Relaxed surfaces of PrCu4Al (Cmmm)

Miller indices refer to the conventional cell with roughly a = 5.2 Å, b = 8.8 Å, c = 4.2 Å. A slab's termination, or an adsorbate's site, needn't be the most stable one. Unless it was free, the lattice is the bulk crystal's, which may come from another functional.

A (110) slab (3 Al, 12 Cu and 3 Pr atoms), relaxed in r2SCAN with the first 6 atoms held:
18
Lattice="4.1516 0 0 0 5.1174 0 0 0 27.5147" pbc="T T F"
Cu 0 2.529 12.263
Cu 2.076 1.234 13.01
Al 2.076 3.793 13.01
Cu 0 5.056 13.757
Pr 0 2.468 15.252
Cu 2.076 5.026 15.252
Cu 0 0.023 8.021
Al 2.076 1.347 8.536
Cu 2.076 3.93 8.627
Cu 0 2.61 9.027
Cu 2.076 2.565 10.749
Pr 0 5.114 10.781
Cu 0 4.993 16.772
Al 2.076 1.113 17.486
Cu 2.076 3.738 17.494
Cu 0 2.459 18.191
Cu 2.076 2.42 19.571
Pr 0 4.997 19.726

A (010) slab (4 Al, 16 Cu and 4 Pr atoms), relaxed in r2SCAN with the first 12 atoms held:
24
Lattice="4.1516 0 0 0 5.2076 0 0 0 31.714" pbc="T T F"
Cu 0 2.604 12.185
Cu 2.076 1.302 12.92
Cu 2.076 3.906 12.92
Cu 0 0 13.655
Al 2.076 0 15.123
Pr 0 2.604 15.123
Cu 0 0 16.591
Cu 2.076 1.302 17.326
Cu 2.076 3.906 17.326
Cu 0 2.604 18.061
Pr 0 0 19.528
Al 2.076 2.604 19.528
Cu 0 0 7.963
Cu 2.076 1.249 8.61
Cu 2.076 3.958 8.61
Cu 0 2.604 9.018
Pr 0 0 10.696
Al 2.076 2.604 10.717
Cu 0 2.604 21.004
Cu 2.076 1.335 21.729
Cu 2.076 3.873 21.729
Cu 0 0 22.429
Al 2.076 0 23.83
Pr 0 2.604 23.924

A (131) slab (10 Al, 40 Cu and 10 Pr atoms), relaxed in r2SCAN:
60
Lattice="8.9681 0 0 -0.1039 9.7529 0 0 0 26.4495" pbc="T T F"
Cu 0.06 0.416 8.161
Pr 0.025 3.48 8.819
Pr 4.459 8.35 8.826
Al 2.329 1.077 8.88
Al 6.745 5.942 8.93
Cu 1.4 8.334 8.927
Cu 7.507 8.331 8.899
Cu 6.834 1.03 9.018
Cu 3.08 3.518 8.95
Cu 5.914 3.539 8.964
Cu 2.281 5.907 9.045
Cu 4.525 1.706 9.885
Cu -0.021 6.587 9.962
Pr 8.963 0.034 11.046
Cu 7.495 4.836 11.048
Cu 6.629 7.3 11.041
Cu 2.963 9.731 11.027
Cu 2.242 2.413 11.055
Al 6.685 2.449 11.071
Cu 1.396 4.822 11.069
Pr 4.433 4.926 11.054
Al 2.187 7.334 11.077
Cu 5.812 9.718 11.072
Cu 8.916 3.071 12.13
Cu 4.382 7.956 12.131
Cu 1.448 1.349 13.219
Pr 4.43 1.327 13.246
Cu 7.41 1.332 13.211
Al 2.164 3.78 13.225
Cu 6.648 3.78 13.225
Cu 2.88 6.211 13.23
Cu 5.887 6.228 13.239
Pr 8.867 6.233 13.203
Cu 2.112 8.657 13.225
Al 6.596 8.657 13.225
Cu 4.381 4.489 14.319
Cu 8.811 9.357 14.319
Al 2.141 0.226 15.373
Cu 6.668 0.261 15.409
Pr 8.863 2.635 15.395
Cu 2.933 2.738 15.38
Cu 5.802 2.725 15.402
Cu 2.087 5.147 15.395
Al 6.612 5.112 15.378
Pr 4.333 7.526 15.404
Cu 1.261 7.583 15.422
Cu 7.38 7.596 15.378
Cu 4.349 0.973 16.488
Cu 8.772 5.855 16.564
Cu 2.047 1.653 17.404
Cu 6.463 6.53 17.431
Al 6.551 1.619 17.52
Cu 1.249 4.042 17.499
Cu 7.383 4.022 17.485
Cu 2.824 8.979 17.522
Pr 4.304 4.081 17.631
Al 1.999 6.484 17.569
Cu 5.685 8.983 17.55
Pr 8.734 8.963 17.623
Cu 4.268 7.144 18.288

A (100) slab (5 Al, 20 Cu and 5 Pr atoms), relaxed in r2SCAN:
30
Lattice="4.1516 0 0 0 8.8109 0 0 0 28.579" pbc="T T F"
Cu 2.076 2.153 8.066
Pr 0 8.809 9.046
Cu 0 3.07 9.098
Al 2.076 4.471 9.12
Cu 0 5.771 9.288
Cu 2.076 6.682 10.298
Cu 2.076 2.231 10.43
Cu 0 7.35 11.638
Al 2.076 8.802 11.634
Cu 0 1.43 11.674
Pr 0 4.376 11.749
Cu 2.076 2.168 12.995
Cu 2.076 6.604 12.966
Cu 0 2.894 14.29
Al 2.076 4.403 14.29
Cu 0 5.877 14.29
Pr 0 8.782 14.29
Cu 2.076 2.168 15.584
Cu 2.076 6.604 15.613
Pr 0 4.376 16.83
Cu 0 1.43 16.905
Cu 0 7.35 16.941
Al 2.076 8.802 16.945
Cu 2.076 2.231 18.149
Cu 2.076 6.682 18.281
Cu 0 5.771 19.291
Cu 0 3.07 19.481
Al 2.076 4.471 19.459
Pr 0 8.809 19.533
Cu 2.076 2.153 20.513

A (201) slab (10 Al, 40 Cu and 10 Pr atoms), relaxed in r2SCAN:
60
Lattice="8.8109 0 0 0 9.8011 0 0 0 26.5893" pbc="T T F"
Al 0 9.395 8.001
Pr 4.405 1.463 8.846
Pr 0 6.269 8.798
Cu 1.39 1.396 8.993
Cu 7.421 1.396 8.993
Cu 3.018 6.222 9.006
Cu 5.793 6.222 9.006
Cu 2.133 8.744 8.987
Cu 6.678 8.744 8.987
Cu 2.235 3.857 9.059
Cu 6.576 3.857 9.059
Al 4.405 8.099 9.859
Al 0 3.166 9.993
Cu 2.984 0.027 11.063
Cu 5.827 0.027 11.063
Cu 2.218 2.456 11.106
Cu 6.592 2.456 11.106
Cu 1.418 4.941 11.108
Pr 4.405 4.858 11.097
Cu 7.393 4.941 11.108
Cu 2.199 7.366 11.085
Cu 6.612 7.366 11.085
Pr 0 9.786 11.166
Al 4.405 1.772 12.167
Al 0 6.679 12.205
Cu 2.203 1.067 13.295
Cu 6.608 1.067 13.295
Pr 0 3.514 13.313
Cu 2.918 3.524 13.289
Cu 5.893 3.524 13.289
Cu 2.203 5.967 13.295
Cu 6.608 5.967 13.295
Cu 1.488 8.411 13.3
Pr 4.405 8.421 13.277
Cu 7.323 8.411 13.3
Al 0 0.361 14.422
Al 4.405 5.256 14.384
Pr 4.405 2.148 15.423
Cu 1.422 2.107 15.526
Cu 7.389 2.107 15.526
Cu 2.207 4.569 15.505
Cu 6.604 4.569 15.505
Cu 2.987 6.994 15.481
Cu 5.824 6.994 15.481
Pr 0 7.077 15.492
Cu 2.187 9.478 15.483
Cu 6.624 9.478 15.483
Al 4.405 8.769 16.596
Al 0 3.836 16.73
Cu 2.171 8.077 17.531
Cu 6.64 8.077 17.531
Cu 3.016 0.738 17.596
Cu 5.795 0.738 17.596
Cu 2.272 3.191 17.602
Cu 6.539 3.191 17.602
Cu 1.387 5.712 17.583
Cu 7.423 5.712 17.583
Pr 0 0.67 17.743
Pr 4.405 5.666 17.792
Al 4.405 2.54 18.589

A (221) slab (12 Al, 48 Cu and 12 Pr atoms), relaxed in r2SCAN:
72
Lattice="5.1174 0 0 -0.182 18.8723 0 0 0 27.3945" pbc="T T F"
Pr 5.102 0.011 7.94
Cu 2.59 4.312 8.649
Cu -0.066 13.829 8.631
Al 3.789 6.498 8.82
Al 1.181 15.979 8.752
Cu 2.559 1.803 8.879
Cu 1.194 6.457 8.927
Cu -0.067 11.334 8.923
Cu 3.725 16.002 8.887
Cu 2.388 18.146 9.139
Cu -0.006 8.679 9.203
Pr 2.493 13.025 9.629
Pr 0.027 3.603 9.716
Cu 2.514 8.149 10.152
Cu -0.078 17.467 10.442
Cu 1.24 10.21 10.735
Al 3.785 10.179 10.724
Al 1.314 0.769 10.783
Cu 3.905 0.754 10.756
Cu 2.563 5.524 10.811
Cu -0.069 14.955 10.804
Cu 2.615 2.954 11.111
Cu -0.047 12.403 11.102
Pr 0.023 7.294 11.699
Pr 2.496 16.735 11.724
Cu 2.536 11.692 12.312
Cu 0.042 2.255 12.399
Al 1.313 4.404 12.733
Cu 3.89 4.421 12.708
Cu 2.562 9.1 12.66
Cu 1.251 13.855 12.685
Al 3.787 13.854 12.7
Cu -0.088 18.581 12.748
Cu 2.61 6.568 13.093
Cu -0.044 16.038 13.061
Pr 2.637 1.53 13.719
Pr 0.012 10.952 13.675
Cu 0.04 5.915 14.301
Cu 2.512 15.317 14.334
Cu 2.555 12.774 14.646
Cu 0.087 3.382 14.735
Al 1.337 8.079 14.662
Cu 3.877 8.062 14.686
Cu 1.217 17.5 14.709
Al 3.798 17.501 14.694
Cu 2.607 10.227 14.996
Cu 0.113 0.791 15.083
Pr 2.626 5.189 15.695
Pr -0.028 14.619 15.671
Cu 2.697 0.08 16.292
Cu 0.034 9.528 16.283
Cu 0.087 6.959 16.583
Al 1.336 11.713 16.611
Cu 3.862 11.728 16.638
Cu 2.536 16.4 16.591
Cu 1.41 2.273 16.659
Al 3.982 2.304 16.67
Cu 2.545 13.888 16.953
Cu 0.136 4.334 17.242
Pr 2.622 8.879 17.679
Pr -0.025 18.33 17.766
Cu 2.655 3.804 18.191
Cu 0.08 13.208 18.255
Cu 2.716 1.148 18.472
Cu 1.455 6.026 18.468
Cu 0.09 10.68 18.516
Cu 3.86 15.353 18.508
Al 3.978 5.985 18.575
Al 1.287 15.375 18.643
Cu 0.059 8.17 18.746
Cu 2.534 17.526 18.764
Pr 2.665 12.471 19.454
